Relaxed surfaces of Ti3MnFe2N (Fd-3m)

Miller indices refer to the conventional cell with roughly a = 11.2 Å. A slab's termination, or an adsorbate's site, needn't be the most stable one. Unless it was free, the lattice is the bulk crystal's, which may come from another functional.

A (111) slab (16 Fe, 8 Mn, 8 N and 24 Ti atoms, net moment 35.4 μB), relaxed in r2SCAN with the first 21 atoms held:
56
Lattice="7.866 0 0 -3.933 6.8122 0 0 0 26.0783" pbc="T T F"
Ti 1.967 0.596 11.463
Ti -0.467 4.811 11.463
Ti 4.4 4.811 11.463
N 0 0 11.884
N 3.933 0 11.884
N -1.967 3.406 11.884
Mn 1.967 3.406 11.884
Ti -0.467 2.001 12.306
Ti 4.4 2.001 12.306
Ti 1.967 6.216 12.306
Fe 1.967 1.935 13.773
Fe 0.692 4.142 13.773
Fe 3.241 4.142 13.773
Ti -1.967 3.945 13.911
Ti -3.466 6.542 13.911
Ti -0.467 6.542 13.911
Fe 5.9 1.135 14.338
Mn 0 2.271 15.096
Mn 3.933 2.271 15.096
N -1.967 5.677 15.096
Mn 1.967 5.677 15.096
Fe -1.967 4.234 7.226
Fe -3.216 6.398 7.226
Fe -0.717 6.398 7.226
Ti -0.414 2.032 7.599
Ti 4.347 2.032 7.599
Ti 1.967 6.155 7.599
Fe 1.967 3.406 7.746
Mn 1.967 1.135 8.639
N 5.9 1.135 8.614
Mn 0 4.542 8.639
Mn 3.933 4.542 8.639
Fe -1.967 5.677 9.409
Ti 4.394 0.266 9.871
Ti 7.405 0.266 9.871
Ti 5.9 2.874 9.871
Fe 0.692 2.67 9.99
Fe 3.241 2.67 9.99
Fe 1.967 4.878 9.99
Fe 1.967 3.406 15.892
Ti 1.967 0.619 16.216
Ti -0.447 4.8 16.216
Ti 4.38 4.8 16.216
Fe 4.645 0.411 16.504
Fe 7.154 0.411 16.504
Fe 5.9 2.584 16.504
Ti 0.469 2.541 17.848
Ti 3.464 2.541 17.848
Ti 1.967 5.135 17.848
N 1.967 1.15 18.359
N 0.013 4.534 18.359
N 3.92 4.534 18.359
Ti -1.967 4.002 18.549
Ti -3.417 6.514 18.549
Ti -0.516 6.514 18.549
Mn 5.9 1.135 18.67

A (110) slab (24 Fe, 12 Mn, 12 N and 36 Ti atoms, net moment 55.4 μB), relaxed in r2SCAN with the first 28 atoms held:
84
Lattice="7.866 0 0 0 11.1243 0 0 0 25.225" pbc="T T F"
Fe 5.9 0.49 11.283
Fe 1.967 10.635 11.283
Ti 0.467 4.172 11.508
Ti 3.466 4.172 11.508
Ti 4.4 6.953 11.508
Ti 7.399 6.953 11.508
N 1.967 2.781 11.976
Mn 5.9 2.781 11.976
Mn 1.967 8.343 11.976
N 5.9 8.343 11.976
Ti 0.467 1.391 12.443
Ti 3.466 1.391 12.443
Ti 4.4 9.734 12.443
Ti 7.399 9.734 12.443
Fe 5.9 5.072 12.668
Fe 1.967 6.052 12.668
N 0 0 13.942
N 3.933 0 13.942
Ti 5.9 0.73 13.942
Fe 4.626 3.271 13.942
Fe 7.174 3.271 13.942
Ti 1.967 3.511 13.942
Mn 0 5.562 13.942
Mn 3.933 5.562 13.942
Ti 5.9 7.613 13.942
Fe 0.692 7.854 13.942
Fe 3.241 7.854 13.942
Ti 1.967 10.394 13.942
Fe 5.9 5.164 7.369
Fe 1.967 5.96 7.369
Ti 0.458 1.421 7.778
Ti 3.475 1.421 7.778
Mn 5.9 2.871 7.778
Mn 1.967 8.253 7.778
Ti 4.391 9.704 7.778
Ti 7.408 9.704 7.778
N 1.967 2.769 7.971
N 5.9 8.356 7.971
Ti 0.523 4.165 8.54
Ti 3.41 4.165 8.54
Ti 4.456 6.96 8.54
Ti 7.343 6.96 8.54
Fe 5.9 0.497 8.618
Fe 1.967 10.627 8.618
Fe 4.649 2.316 9.942
Fe 7.15 2.316 9.942
Fe 0.716 8.808 9.942
Fe 3.217 8.808 9.942
Mn 0 0 10.026
Mn 3.933 0 10.026
Ti 5.9 4.801 9.983
N 0 5.562 9.999
N 3.933 5.562 9.999
Ti 1.967 6.323 9.983
Ti 1.967 2.03 10.069
Ti 5.9 9.095 10.069
Fe 5.9 5.08 15.21
Fe 1.967 6.044 15.21
Ti 0.452 1.387 15.443
Ti 3.481 1.387 15.443
Ti 4.385 9.737 15.443
Ti 7.414 9.737 15.443
N 1.967 2.78 15.925
Mn 5.9 2.775 15.915
Mn 1.967 8.349 15.915
N 5.9 8.344 15.925
Ti 0.441 4.175 16.342
Ti 3.492 4.175 16.342
Ti 4.374 6.949 16.342
Ti 7.425 6.949 16.342
Fe 5.9 0.464 16.683
Fe 1.967 10.66 16.683
N 0 5.562 17.742
N 3.933 5.562 17.742
Ti 1.967 1.958 17.781
Ti 5.9 4.943 17.765
Ti 1.967 6.181 17.765
Ti 5.9 9.166 17.781
Fe 4.659 2.338 17.851
Fe 7.14 2.338 17.851
Fe 0.726 8.786 17.851
Fe 3.207 8.786 17.851
Mn 0 0 18.189
Mn 3.933 0 18.189

A (100) slab (16 Fe, 8 Mn, 8 N and 24 Ti atoms, net moment 37.3 μB), relaxed in r2SCAN with the first 21 atoms held:
56
Lattice="7.866 0 0 0 7.866 0 0 0 25.1637" pbc="T T F"
N 0 0 10.861
N 3.933 0 10.861
Mn 0 3.933 10.861
Mn 3.933 3.933 10.861
Fe 5.9 2.659 11.351
Fe 5.9 5.207 11.351
Ti 5.9 0 11.591
Ti 0.467 1.499 12.252
Ti 3.466 1.499 12.252
Ti 0.467 6.367 12.252
Ti 3.466 6.367 12.252
Ti 1.967 3.933 12.912
Fe 4.626 3.933 13.152
Fe 7.174 3.933 13.152
N 1.967 1.967 13.642
Mn 5.9 1.967 13.642
N 1.967 5.9 13.642
Mn 5.9 5.9 13.642
Fe 4.626 0 14.132
Fe 7.174 0 14.132
Ti 1.967 0 14.372
Ti 5.9 0 7.558
Mn 1.967 2.144 7.595
Mn 1.967 5.722 7.595
Fe 0.804 0 7.743
Fe 3.129 0 7.743
N 5.9 1.909 8.18
N 5.9 5.957 8.18
Fe 0.667 3.933 8.711
Fe 3.266 3.933 8.711
Ti 5.9 3.933 8.7
Ti 4.396 1.523 9.436
Ti 7.403 1.523 9.436
Ti 4.396 6.343 9.436
Ti 7.403 6.343 9.436
Ti 1.967 0 10.151
Fe 1.967 2.628 10.29
Fe 1.967 5.238 10.29
Ti 0.455 2.422 14.994
Ti 3.478 2.422 14.994
Ti 0.455 5.444 14.994
Ti 3.478 5.444 14.994
Ti 5.9 3.933 15.664
Fe 5.9 1.299 15.992
Fe 5.9 6.567 15.992
N 3.953 3.933 16.449
N 7.846 3.933 16.449
Mn 0.075 0 16.457
Mn 3.858 0 16.457
Ti 1.967 3.933 16.974
Fe 1.967 1.362 17.065
Fe 1.967 6.504 17.065
Ti 4.378 2.334 17.639
Ti 7.421 2.334 17.639
Ti 4.378 5.532 17.639
Ti 7.421 5.532 17.639
